Relaxed structures from a DFT study of a neutral Mg atom on In's site in clean InP(001)-2×4 with mixed dimers

They can include metastable forms and reference structures, such as a clean host or a free molecule. Learned potentials proposed many of the starting structures, and made any amorphous part.

A slab (H24In81MgP82, net moment 1 μB), relaxed in r2SCAN+rVV10 with the first 56 atoms held:
188
Lattice="16.6476 0 0 0 16.6476 0 0 0 27.5" pbc="T T F"
H 0.994 0 6
H 3.168 0 6
H 7.33 0 6
H 9.317 0 6
H 11.492 0 6
H 15.654 0 6
H 3.168 4.162 6
H 5.155 4.162 6
H 7.33 4.162 6
H 11.492 4.162 6
H 13.479 4.162 6
H 15.654 4.162 6
H 0.994 8.324 6
H 3.168 8.324 6
H 7.33 8.324 6
H 9.317 8.324 6
H 11.492 8.324 6
H 15.654 8.324 6
H 3.168 12.486 6
H 5.155 12.486 6
H 7.33 12.486 6
H 11.492 12.486 6
H 13.479 12.486 6
H 15.654 12.486 6
P 2.081 0 6.929
P 6.243 0 6.929
P 10.405 0 6.929
P 14.567 0 6.929
P 2.081 4.162 6.929
P 6.243 4.162 6.929
P 10.405 4.162 6.929
P 14.567 4.162 6.929
P 2.081 8.324 6.929
P 6.243 8.324 6.929
P 10.405 8.324 6.929
P 14.567 8.324 6.929
P 2.081 12.486 6.929
P 6.243 12.486 6.929
P 10.405 12.486 6.929
P 14.567 12.486 6.929
In 2.081 2.081 8.4
In 6.243 2.081 8.4
In 10.405 2.081 8.4
In 14.567 2.081 8.4
In 2.081 6.243 8.4
In 6.243 6.243 8.4
In 10.405 6.243 8.4
In 14.567 6.243 8.4
In 2.081 10.405 8.4
In 6.243 10.405 8.4
In 10.405 10.405 8.4
In 14.567 10.405 8.4
In 2.081 14.567 8.4
In 6.243 14.567 8.4
In 10.405 14.567 8.4
In 14.567 14.567 8.4
P 4.173 2.047 9.875
P 12.515 2.049 9.876
P 0.021 2.108 9.872
P 8.344 2.113 9.87
P 0.02 6.216 9.869
P 8.344 6.212 9.869
P 4.175 6.277 9.877
P 12.513 6.277 9.878
P 0.021 10.427 9.873
P 4.173 10.368 9.874
P 8.344 10.434 9.869
P 12.516 10.37 9.876
P 0.02 14.537 9.87
P 8.344 14.537 9.867
P 4.174 14.603 9.875
P 12.514 14.603 9.876
In 8.369 0 11.311
In 4.19 4.161 11.318
In 12.549 4.162 11.318
In 0.045 8.318 11.323
In 8.368 8.322 11.312
In 4.181 12.485 11.307
In 12.557 12.486 11.309
In 0.045 16.645 11.317
In 4.228 0.002 11.391
In 12.607 0.002 11.39
In 0.095 4.165 11.364
In 8.418 4.164 11.377
In 4.23 8.324 11.392
In 12.606 8.324 11.391
In 0.094 12.483 11.364
In 8.419 12.488 11.367
P 6.313 0.005 12.82
P 10.472 0.006 12.774
P 6.283 4.158 12.772
P 10.504 4.158 12.817
P 14.648 4.17 12.808
P 2.111 8.311 12.837
P 6.314 8.328 12.825
P 10.472 8.329 12.78
P 6.28 12.487 12.761
P 10.506 12.487 12.807
P 14.646 12.487 12.809
P 2.108 16.642 12.832
P 2.14 4.169 12.851
P 14.674 8.312 12.88
P 2.141 12.486 12.852
P 14.678 16.643 12.875
In 6.288 14.552 14.247
In 10.491 14.58 14.248
In 2.098 2.083 14.309
In 6.348 2.095 14.277
In 10.432 2.069 14.276
In 14.681 2.109 14.309
In 2.103 6.236 14.342
In 6.32 6.226 14.262
In 14.677 6.212 14.341
In 10.461 6.254 14.261
In 2.101 10.398 14.308
In 6.316 10.43 14.256
In 10.463 10.403 14.257
In 14.679 10.425 14.308
In 14.683 14.541 14.328
In 2.096 14.565 14.328
P 4.217 2.103 15.704
P 12.563 2.103 15.704
P 4.222 6.205 15.748
P 8.391 6.189 15.691
P 12.559 6.207 15.747
P 4.219 10.417 15.722
P 12.562 10.417 15.722
P 8.39 10.466 15.728
P 4.209 14.551 15.736
P 8.39 14.553 15.669
P 12.571 14.553 15.736
P 8.391 2.132 15.751
P 0.066 2.093 15.874
P 0.066 6.226 15.915
P 0.066 10.416 15.871
P 0.066 14.549 15.904
In 8.388 8.294 17.044
In 4.194 0.025 17.143
In 8.387 0.001 17.099
In 12.598 0.025 17.145
In 4.193 8.319 17.143
In 12.601 8.32 17.144
In 4.241 4.126 17.246
In 12.526 4.128 17.243
Mg 8.393 4.192 17.187
In 4.236 12.476 17.217
In 8.394 12.549 17.213
In 12.533 12.476 17.215
In 0.064 0.012 17.379
In 0.07 4.14 17.429
In 0.063 8.341 17.377
In 0.07 12.466 17.418
P 10.451 8.303 18.541
P 10.483 16.582 18.549
P 6.334 8.302 18.551
P 6.299 16.581 18.558
P 6.375 4.159 18.679
P 10.402 4.159 18.686
P 6.337 12.566 18.705
P 10.442 12.565 18.713
P 2.202 0.067 18.838
P 14.583 0.066 18.848
P 2.206 4.077 18.907
P 14.571 4.078 18.896
P 2.203 8.402 18.852
P 14.581 8.4 18.861
P 2.214 12.432 18.889
P 14.564 12.431 18.879
In 13.608 6.248 19.818
In 3.169 6.251 19.817
In 3.229 14.595 19.823
In 13.552 14.591 19.824
In 6.503 2.014 20.037
In 10.283 2.009 20.038
In 3.463 10.407 20.017
In 6.468 10.397 20.034
In 10.316 10.391 20.034
In 13.318 10.41 20.016
In 3.47 2.038 20.07
In 13.313 2.042 20.067
In 6.008 6.225 20.113
In 10.769 6.23 20.112
In 6.038 14.621 20.311
In 10.743 14.627 20.308
In 8.391 7.563 21.184
In 8.39 15.765 21.358
P 8.392 1.649 21.72
P 8.391 10.054 21.694

A slab (H24In81MgP82, net moment 1 μB), relaxed in r2SCAN+rVV10 with the first 56 atoms held:
188
Lattice="16.6476 0 0 0 16.6476 0 0 0 27.5" pbc="T T F"
H 0.994 0 6
H 3.168 0 6
H 7.33 0 6
H 9.317 0 6
H 11.492 0 6
H 15.654 0 6
H 3.168 4.162 6
H 5.155 4.162 6
H 7.33 4.162 6
H 11.492 4.162 6
H 13.479 4.162 6
H 15.654 4.162 6
H 0.994 8.324 6
H 3.168 8.324 6
H 7.33 8.324 6
H 9.317 8.324 6
H 11.492 8.324 6
H 15.654 8.324 6
H 3.168 12.486 6
H 5.155 12.486 6
H 7.33 12.486 6
H 11.492 12.486 6
H 13.479 12.486 6
H 15.654 12.486 6
P 2.081 0 6.929
P 6.243 0 6.929
P 10.405 0 6.929
P 14.567 0 6.929
P 2.081 4.162 6.929
P 6.243 4.162 6.929
P 10.405 4.162 6.929
P 14.567 4.162 6.929
P 2.081 8.324 6.929
P 6.243 8.324 6.929
P 10.405 8.324 6.929
P 14.567 8.324 6.929
P 2.081 12.486 6.929
P 6.243 12.486 6.929
P 10.405 12.486 6.929
P 14.567 12.486 6.929
In 2.081 2.081 8.4
In 6.243 2.081 8.4
In 10.405 2.081 8.4
In 14.567 2.081 8.4
In 2.081 6.243 8.4
In 6.243 6.243 8.4
In 10.405 6.243 8.4
In 14.567 6.243 8.4
In 2.081 10.405 8.4
In 6.243 10.405 8.4
In 10.405 10.405 8.4
In 14.567 10.405 8.4
In 2.081 14.567 8.4
In 6.243 14.567 8.4
In 10.405 14.567 8.4
In 14.567 14.567 8.4
P 4.173 2.047 9.875
P 12.515 2.049 9.877
P 0.02 2.11 9.871
P 8.344 2.114 9.869
P 0.021 6.22 9.869
P 8.344 6.218 9.868
P 4.176 6.282 9.877
P 12.513 6.282 9.877
P 0.021 10.425 9.872
P 4.173 10.366 9.876
P 8.344 10.432 9.869
P 12.515 10.37 9.876
P 0.02 14.533 9.868
P 8.344 14.534 9.866
P 4.175 14.599 9.875
P 12.514 14.601 9.876
In 4.179 4.164 11.313
In 12.559 4.166 11.312
In 0.06 8.321 11.331
In 8.355 8.323 11.32
In 4.179 12.482 11.314
In 12.561 12.484 11.313
In 0.045 16.642 11.309
In 8.367 16.645 11.303
In 4.225 -0.001 11.388
In 12.609 0.001 11.388
In 0.098 4.169 11.361
In 8.413 4.168 11.368
In 4.228 8.325 11.404
In 12.609 8.327 11.395
In 0.102 12.479 11.365
In 8.414 12.484 11.369
P 6.316 -0.001 12.816
P 10.469 0.003 12.772
P 6.28 4.168 12.763
P 10.503 4.164 12.805
P 14.651 4.175 12.807
P 6.313 8.331 12.842
P 10.467 8.335 12.779
P 6.28 12.476 12.762
P 10.505 12.485 12.803
P 14.653 12.487 12.807
P 2.104 16.636 12.826
P 2.136 4.176 12.853
P 2.114 8.314 12.853
P 14.68 8.318 12.878
P 2.139 12.474 12.858
P 14.679 16.639 12.871
In 6.305 2.102 14.245
In 10.485 6.255 14.245
In 6.281 14.542 14.242
In 10.492 14.574 14.246
In 2.09 2.081 14.293
In 10.464 2.076 14.25
In 14.689 2.107 14.294
In 6.237 6.222 14.273
In 14.699 6.221 14.339
In 2.148 10.398 14.348
In 6.268 10.434 14.29
In 10.458 10.407 14.264
In 14.7 10.428 14.313
In 14.692 14.538 14.328
In 2.094 14.557 14.324
In 2.137 6.238 14.366
P 4.206 2.08 15.695
P 8.385 2.104 15.709
P 12.57 2.097 15.696
P 8.379 6.237 15.655
P 12.568 6.224 15.734
P 12.57 10.429 15.705
P 8.38 10.46 15.723
P 4.206 14.543 15.73
P 12.574 14.546 15.73
P 8.388 14.551 15.66
P 4.214 6.255 15.804
P 4.226 10.366 15.785
P 0.063 2.093 15.868
P 0.074 6.239 15.924
P 0.077 10.408 15.883
P 0.068 14.549 15.911
In 4.191 0.004 17.13
In 12.602 0.015 17.133
In 8.374 8.322 17.098
In 12.605 8.342 17.131
In 8.384 16.626 17.113
In 4.219 4.137 17.177
In 12.534 4.14 17.203
In 8.384 4.202 17.159
Mg 4.155 8.319 17.223
In 4.234 12.453 17.195
In 8.388 12.542 17.212
In 12.535 12.473 17.218
In 0.066 0.016 17.377
In 0.063 4.144 17.416
In 0.075 8.344 17.418
In 0.079 12.459 17.425
P 10.471 8.31 18.528
P 6.296 16.581 18.548
P 10.486 16.583 18.536
P 6.329 8.307 18.573
P 6.345 4.156 18.664
P 10.416 4.171 18.676
P 6.333 12.57 18.698
P 10.44 12.563 18.71
P 2.208 0.055 18.839
P 14.578 0.062 18.848
P 2.208 4.065 18.879
P 14.549 4.092 18.883
P 2.16 8.405 18.928
P 14.558 8.395 18.862
P 2.222 12.424 18.889
P 14.563 12.429 18.882
In 3.127 6.262 19.778
In 13.552 6.255 19.808
In 3.234 14.573 19.821
In 13.543 14.582 19.827
In 3.472 2.044 20.011
In 6.478 1.999 20.042
In 10.295 1.997 20.038
In 13.302 2.049 20.014
In 3.455 10.377 20.021
In 6.453 10.406 20.044
In 10.306 10.388 20.039
In 13.307 10.408 20.022
In 5.952 6.249 20.106
In 10.712 6.267 20.149
In 6.041 14.615 20.3
In 10.732 14.625 20.304
In 8.339 7.58 21.152
In 8.381 15.772 21.354
P 8.389 1.663 21.708
P 8.383 10.067 21.7

A slab (H24In81MgP82, net moment 1 μB), relaxed in r2SCAN+rVV10 with the first 56 atoms held:
188
Lattice="16.6476 0 0 0 16.6476 0 0 0 27.5" pbc="T T F"
H 0.994 0 6
H 3.168 0 6
H 7.33 0 6
H 9.317 0 6
H 11.492 0 6
H 15.654 0 6
H 3.168 4.162 6
H 5.155 4.162 6
H 7.33 4.162 6
H 11.492 4.162 6
H 13.479 4.162 6
H 15.654 4.162 6
H 0.994 8.324 6
H 3.168 8.324 6
H 7.33 8.324 6
H 9.317 8.324 6
H 11.492 8.324 6
H 15.654 8.324 6
H 3.168 12.486 6
H 5.155 12.486 6
H 7.33 12.486 6
H 11.492 12.486 6
H 13.479 12.486 6
H 15.654 12.486 6
P 2.081 0 6.929
P 6.243 0 6.929
P 10.405 0 6.929
P 14.567 0 6.929
P 2.081 4.162 6.929
P 6.243 4.162 6.929
P 10.405 4.162 6.929
P 14.567 4.162 6.929
P 2.081 8.324 6.929
P 6.243 8.324 6.929
P 10.405 8.324 6.929
P 14.567 8.324 6.929
P 2.081 12.486 6.929
P 6.243 12.486 6.929
P 10.405 12.486 6.929
P 14.567 12.486 6.929
In 2.081 2.081 8.4
In 6.243 2.081 8.4
In 10.405 2.081 8.4
In 14.567 2.081 8.4
In 2.081 6.243 8.4
In 6.243 6.243 8.4
In 10.405 6.243 8.4
In 14.567 6.243 8.4
In 2.081 10.405 8.4
In 6.243 10.405 8.4
In 10.405 10.405 8.4
In 14.567 10.405 8.4
In 2.081 14.567 8.4
In 6.243 14.567 8.4
In 10.405 14.567 8.4
In 14.567 14.567 8.4
P 4.173 2.047 9.876
P 12.515 2.047 9.876
P 0.02 2.11 9.872
P 8.344 2.114 9.869
P 0.02 6.214 9.869
P 8.344 6.212 9.868
P 4.175 6.278 9.877
P 12.513 6.278 9.878
P 0.02 10.428 9.871
P 4.174 10.367 9.875
P 8.345 10.434 9.869
P 12.515 10.368 9.878
P 0.02 14.537 9.868
P 8.345 14.538 9.866
P 4.175 14.603 9.875
P 12.514 14.603 9.877
In 8.364 0.001 11.308
In 4.179 4.162 11.32
In 12.559 4.162 11.314
In 0.048 8.319 11.319
In 8.364 8.321 11.31
In 4.179 12.485 11.307
In 12.562 12.486 11.31
In 0.048 16.645 11.314
In 4.226 0.002 11.395
In 12.61 0.003 11.393
In 0.105 4.165 11.369
In 8.405 4.164 11.376
In 4.228 8.324 11.396
In 12.608 8.323 11.395
In 0.098 12.484 11.362
In 8.419 12.488 11.365
P 6.317 0.008 12.821
P 10.468 0.004 12.774
P 6.276 4.159 12.774
P 10.502 4.158 12.805
P 14.652 4.169 12.808
P 2.107 8.311 12.835
P 6.318 8.325 12.828
P 10.467 8.328 12.781
P 6.282 12.488 12.756
P 10.507 12.488 12.804
P 14.652 12.489 12.809
P 2.104 16.642 12.83
P 2.139 4.168 12.863
P 14.678 8.312 12.88
P 2.14 12.487 12.853
P 14.681 16.643 12.875
In 10.481 6.245 14.246
In 6.282 14.552 14.243
In 10.493 14.577 14.248
In 2.131 2.073 14.324
In 6.264 2.097 14.281
In 10.454 2.074 14.26
In 14.7 2.109 14.309
In 6.237 6.224 14.269
In 14.697 6.211 14.34
In 2.104 10.397 14.308
In 6.309 10.431 14.252
In 10.466 10.405 14.255
In 14.691 10.426 14.306
In 14.695 14.541 14.33
In 2.098 14.568 14.328
In 2.13 6.244 14.355
P 4.205 2.138 15.749
P 8.376 2.106 15.714
P 12.569 2.093 15.695
P 8.376 6.214 15.658
P 12.566 6.217 15.736
P 4.22 10.429 15.721
P 12.569 10.423 15.712
P 8.389 10.463 15.718
P 4.211 14.549 15.736
P 12.576 14.548 15.731
P 8.389 14.558 15.662
P 4.207 6.181 15.789
P 0.075 2.1 15.878
P 0.074 6.217 15.923
P 0.071 10.412 15.878
P 0.071 14.555 15.914
In 4.2 0.038 17.117
In 12.604 0.016 17.138
In 4.193 8.314 17.112
In 8.385 8.311 17.066
In 12.606 8.331 17.134
In 8.38 16.633 17.123
In 12.531 4.131 17.206
In 8.357 4.188 17.194
In 4.239 12.481 17.216
In 8.393 12.549 17.205
In 12.538 12.475 17.215
Mg 4.181 4.134 17.263
In 0.079 0.025 17.386
In 0.073 8.33 17.383
In 0.077 12.466 17.42
In 0.09 4.136 17.455
P 6.33 8.307 18.546
P 10.461 8.3 18.528
P 10.488 16.58 18.54
P 6.297 16.584 18.56
P 6.327 4.143 18.686
P 10.415 4.154 18.682
P 6.342 12.564 18.702
P 10.441 12.56 18.705
P 2.219 0.074 18.842
P 2.219 8.396 18.849
P 14.581 0.059 18.85
P 14.545 4.076 18.879
P 14.575 8.392 18.863
P 2.22 12.436 18.892
P 14.565 12.428 18.881
P 2.179 4.075 18.963
In 3.165 6.224 19.796
In 13.576 6.242 19.799
In 3.235 14.602 19.821
In 13.543 14.583 19.829
In 13.303 2.04 20.023
In 3.475 2.079 20.034
In 3.465 10.4 20.001
In 6.454 10.396 20.037
In 10.31 10.385 20.03
In 13.313 10.406 20.013
In 6.489 2.006 20.064
In 10.301 1.984 20.058
In 6.009 6.228 20.099
In 10.736 6.249 20.134
In 6.041 14.617 20.303
In 10.73 14.62 20.303
In 8.386 7.568 21.198
In 8.382 15.762 21.363
P 8.402 1.643 21.733
P 8.385 10.06 21.693

A slab (H24In81MgP82, net moment 1 μB), relaxed in r2SCAN+rVV10 with the first 56 atoms held:
188
Lattice="16.6476 0 0 0 16.6476 0 0 0 27.5" pbc="T T F"
H 0.994 0 6
H 3.168 0 6
H 7.33 0 6
H 9.317 0 6
H 11.492 0 6
H 15.654 0 6
H 3.168 4.162 6
H 5.155 4.162 6
H 7.33 4.162 6
H 11.492 4.162 6
H 13.479 4.162 6
H 15.654 4.162 6
H 0.994 8.324 6
H 3.168 8.324 6
H 7.33 8.324 6
H 9.317 8.324 6
H 11.492 8.324 6
H 15.654 8.324 6
H 3.168 12.486 6
H 5.155 12.486 6
H 7.33 12.486 6
H 11.492 12.486 6
H 13.479 12.486 6
H 15.654 12.486 6
P 2.081 0 6.929
P 6.243 0 6.929
P 10.405 0 6.929
P 14.567 0 6.929
P 2.081 4.162 6.929
P 6.243 4.162 6.929
P 10.405 4.162 6.929
P 14.567 4.162 6.929
P 2.081 8.324 6.929
P 6.243 8.324 6.929
P 10.405 8.324 6.929
P 14.567 8.324 6.929
P 2.081 12.486 6.929
P 6.243 12.486 6.929
P 10.405 12.486 6.929
P 14.567 12.486 6.929
In 2.081 2.081 8.4
In 6.243 2.081 8.4
In 10.405 2.081 8.4
In 14.567 2.081 8.4
In 2.081 6.243 8.4
In 6.243 6.243 8.4
In 10.405 6.243 8.4
In 14.567 6.243 8.4
In 2.081 10.405 8.4
In 6.243 10.405 8.4
In 10.405 10.405 8.4
In 14.567 10.405 8.4
In 2.081 14.567 8.4
In 6.243 14.567 8.4
In 10.405 14.567 8.4
In 14.567 14.567 8.4
P 4.173 2.046 9.875
P 12.515 2.047 9.876
P 0.021 2.108 9.872
P 8.344 2.112 9.87
P 0.02 6.219 9.869
P 8.344 6.215 9.868
P 4.176 6.282 9.876
P 12.513 6.282 9.877
P 0.021 10.426 9.873
P 4.173 10.367 9.875
P 8.344 10.435 9.869
P 12.515 10.368 9.876
P 0.02 14.535 9.869
P 8.344 14.535 9.868
P 4.175 14.601 9.875
P 12.514 14.601 9.876
In 4.175 4.164 11.308
In 12.564 4.164 11.31
In 0.045 8.32 11.331
In 8.368 8.324 11.311
In 4.174 12.483 11.309
In 12.565 12.484 11.311
In 0.045 16.643 11.314
In 8.369 16.645 11.308
In 4.222 -0.001 11.39
In 12.614 0 11.389
In 0.094 4.166 11.364
In 8.419 4.166 11.369
In 4.216 8.326 11.4
In 12.619 8.326 11.398
In 0.094 12.481 11.367
In 8.419 12.486 11.37
P 6.313 0 12.818
P 10.473 0.001 12.773
P 6.279 4.162 12.759
P 10.508 4.163 12.805
P 14.648 4.175 12.809
P 2.107 8.314 12.849
P 6.314 8.333 12.823
P 10.471 8.334 12.778
P 6.277 12.484 12.758
P 10.509 12.484 12.804
P 14.648 12.483 12.811
P 2.105 16.636 12.834
P 2.139 4.174 12.852
P 14.678 8.316 12.89
P 2.139 12.481 12.854
P 14.68 16.638 12.877
In 6.304 2.101 14.249
In 6.275 6.227 14.244
In 10.505 6.255 14.244
In 6.279 14.545 14.247
In 10.5 14.573 14.247
In 2.084 2.083 14.299
In 10.474 2.074 14.25
In 14.694 2.11 14.299
In 2.058 10.404 14.336
In 6.303 10.431 14.263
In 10.476 10.405 14.263
In 14.721 10.43 14.334
In 14.696 14.532 14.332
In 2.084 14.556 14.332
In 2.053 6.237 14.359
In 14.725 6.213 14.356
P 8.39 6.234 15.65
P 4.205 2.097 15.703
P 8.389 2.099 15.702
P 12.575 2.097 15.704
P 4.204 6.226 15.742
P 12.577 6.228 15.741
P 4.207 10.415 15.72
P 12.573 10.416 15.719
P 8.39 10.466 15.715
P 4.202 14.538 15.735
P 12.578 14.539 15.735
P 8.39 14.554 15.654
P 0.065 2.089 15.881
P 0.065 10.362 15.91
P 0.066 14.546 15.925
P 0.065 6.278 15.952
In 4.189 0.009 17.133
In 12.603 0.009 17.135
In 8.394 4.193 17.148
In 8.389 8.326 17.076
In 8.387 16.624 17.112
In 4.228 4.143 17.209
In 12.541 4.145 17.207
In 4.18 8.332 17.165
In 12.617 8.334 17.165
In 4.235 12.463 17.227
In 8.394 12.548 17.208
In 12.535 12.463 17.225
In 0.063 0.014 17.385
In 0.07 4.174 17.387
In 0.07 12.423 17.399
Mg 0.064 8.342 17.451
P 10.45 8.31 18.545
P 6.298 16.579 18.544
P 10.485 16.58 18.535
P 6.338 8.309 18.556
P 6.366 4.161 18.666
P 10.413 4.161 18.674
P 6.346 12.56 18.7
P 10.433 12.559 18.707
P 2.209 0.057 18.846
P 14.575 0.056 18.856
P 2.219 4.093 18.896
P 14.558 4.095 18.887
P 2.217 8.407 18.886
P 14.569 8.404 18.896
P 2.218 12.41 18.902
P 14.561 12.409 18.892
In 3.197 6.272 19.804
In 13.578 6.27 19.807
In 3.235 14.57 19.824
In 13.546 14.566 19.825
In 6.482 1.995 20.042
In 10.305 1.99 20.043
In 3.477 2.05 20.011
In 13.305 2.054 20.007
In 3.487 10.374 20.019
In 13.297 10.375 20.018
In 6.028 6.245 20.136
In 10.747 6.251 20.134
In 6.442 10.404 20.069
In 10.342 10.398 20.069
In 6.044 14.614 20.299
In 10.736 14.619 20.295
In 8.389 7.59 21.187
In 8.39 15.766 21.35
P 8.392 1.656 21.708
P 8.391 10.071 21.709

A slab (H24In81MgP82, net moment 1 μB), relaxed in r2SCAN+rVV10 with the first 56 atoms held:
188
Lattice="16.6476 0 0 0 16.6476 0 0 0 27.5" pbc="T T F"
H 0.994 0 6
H 3.168 0 6
H 7.33 0 6
H 9.317 0 6
H 11.492 0 6
H 15.654 0 6
H 3.168 4.162 6
H 5.155 4.162 6
H 7.33 4.162 6
H 11.492 4.162 6
H 13.479 4.162 6
H 15.654 4.162 6
H 0.994 8.324 6
H 3.168 8.324 6
H 7.33 8.324 6
H 9.317 8.324 6
H 11.492 8.324 6
H 15.654 8.324 6
H 3.168 12.486 6
H 5.155 12.486 6
H 7.33 12.486 6
H 11.492 12.486 6
H 13.479 12.486 6
H 15.654 12.486 6
P 2.081 0 6.929
P 6.243 0 6.929
P 10.405 0 6.929
P 14.567 0 6.929
P 2.081 4.162 6.929
P 6.243 4.162 6.929
P 10.405 4.162 6.929
P 14.567 4.162 6.929
P 2.081 8.324 6.929
P 6.243 8.324 6.929
P 10.405 8.324 6.929
P 14.567 8.324 6.929
P 2.081 12.486 6.929
P 6.243 12.486 6.929
P 10.405 12.486 6.929
P 14.567 12.486 6.929
In 2.081 2.081 8.4
In 6.243 2.081 8.4
In 10.405 2.081 8.4
In 14.567 2.081 8.4
In 2.081 6.243 8.4
In 6.243 6.243 8.4
In 10.405 6.243 8.4
In 14.567 6.243 8.4
In 2.081 10.405 8.4
In 6.243 10.405 8.4
In 10.405 10.405 8.4
In 14.567 10.405 8.4
In 2.081 14.567 8.4
In 6.243 14.567 8.4
In 10.405 14.567 8.4
In 14.567 14.567 8.4
P 4.169 2.045 9.87
P 12.516 2.048 9.877
P 0.02 2.11 9.873
P 8.347 2.115 9.866
P 0.019 6.217 9.869
P 8.346 6.216 9.869
P 4.174 6.279 9.877
P 12.514 6.28 9.877
P 0.02 10.425 9.873
P 4.17 10.364 9.873
P 8.347 10.433 9.866
P 12.516 10.369 9.877
P 0.02 14.536 9.871
P 8.345 14.537 9.868
P 4.174 14.601 9.876
P 12.515 14.602 9.878
In 8.362 0.004 11.302
In 4.215 4.157 11.318
In 12.549 4.164 11.313
In 0.057 8.318 11.325
In 8.332 8.326 11.323
In 4.183 12.479 11.303
In 12.557 12.483 11.31
In 0.048 16.646 11.313
In 4.232 0.003 11.386
In 12.607 0.003 11.389
In 0.103 4.167 11.365
In 8.38 4.165 11.378
In 4.267 8.325 11.405
In 12.6 8.324 11.396
In 0.098 12.48 11.363
In 8.413 12.483 11.363
P 6.315 0.002 12.825
P 10.467 0.005 12.774
P 2.146 4.177 12.849
P 6.277 4.193 12.779
P 10.495 4.168 12.801
P 14.649 4.172 12.804
P 2.121 8.304 12.836
P 10.462 8.325 12.778
P 6.279 12.489 12.762
P 10.503 12.484 12.806
P 14.649 12.486 12.811
P 2.109 16.641 12.831
P 6.321 8.299 12.853
P 14.677 8.315 12.877
P 2.141 12.481 12.854
P 14.679 16.641 12.875
In 6.308 2.131 14.218
In 10.456 2.085 14.246
Mg 6.264 6.221 14.249
In 6.312 10.407 14.223
In 6.285 14.548 14.242
In 10.491 14.575 14.242
In 2.099 2.09 14.296
In 14.688 2.11 14.298
In 10.472 6.25 14.262
In 14.685 6.216 14.332
In 2.107 10.388 14.308
In 10.457 10.397 14.253
In 14.684 10.423 14.309
In 14.688 14.539 14.327
In 2.095 14.562 14.323
In 2.114 6.238 14.36
P 8.359 6.225 15.624
P 4.213 2.099 15.704
P 8.38 2.107 15.711
P 12.567 2.096 15.698
P 4.224 6.217 15.748
P 12.569 6.22 15.742
P 4.224 10.414 15.724
P 12.562 10.422 15.717
P 8.381 10.458 15.721
P 4.207 14.544 15.735
P 12.572 14.547 15.734
P 8.389 14.554 15.664
P 0.067 2.094 15.872
P 0.059 6.227 15.92
P 0.069 10.412 15.878
P 0.068 14.551 15.911
In 8.394 8.288 17.044
In 4.192 0.018 17.129
In 12.6 0.016 17.135
In 8.4 4.225 17.136
In 4.168 8.308 17.135
In 12.603 8.332 17.141
In 8.385 16.634 17.109
In 12.538 4.135 17.207
In 4.202 4.153 17.201
In 4.234 12.468 17.213
In 8.393 12.539 17.201
In 12.534 12.473 17.217
In 0.065 0.018 17.377
In 0.066 4.141 17.421
In 0.061 8.336 17.384
In 0.071 12.464 17.419
P 6.331 8.314 18.539
P 10.455 8.317 18.541
P 10.484 16.581 18.541
P 6.298 16.578 18.55
P 6.358 4.153 18.661
P 10.415 4.154 18.685
P 6.34 12.566 18.701
P 10.437 12.566 18.712
P 2.207 0.061 18.842
P 14.578 0.061 18.851
P 2.198 4.068 18.918
P 14.557 4.074 18.892
P 2.192 8.407 18.879
P 14.574 8.402 18.873
P 2.215 12.43 18.894
P 14.563 12.429 18.884
In 3.168 6.247 19.794
In 13.592 6.247 19.799
In 3.234 14.587 19.825
In 13.546 14.583 19.828
In 3.476 2.039 20.028
In 6.485 1.997 20.042
In 10.292 1.987 20.05
In 13.302 2.038 20.033
In 3.464 10.407 20.023
In 6.462 10.399 20.034
In 10.309 10.397 20.041
In 13.312 10.414 20.029
In 6.008 6.248 20.092
In 10.753 6.256 20.116
In 6.042 14.616 20.304
In 10.736 14.625 20.305
In 8.383 7.574 21.178
In 8.385 15.768 21.359
P 8.387 1.657 21.719
P 8.383 10.06 21.699
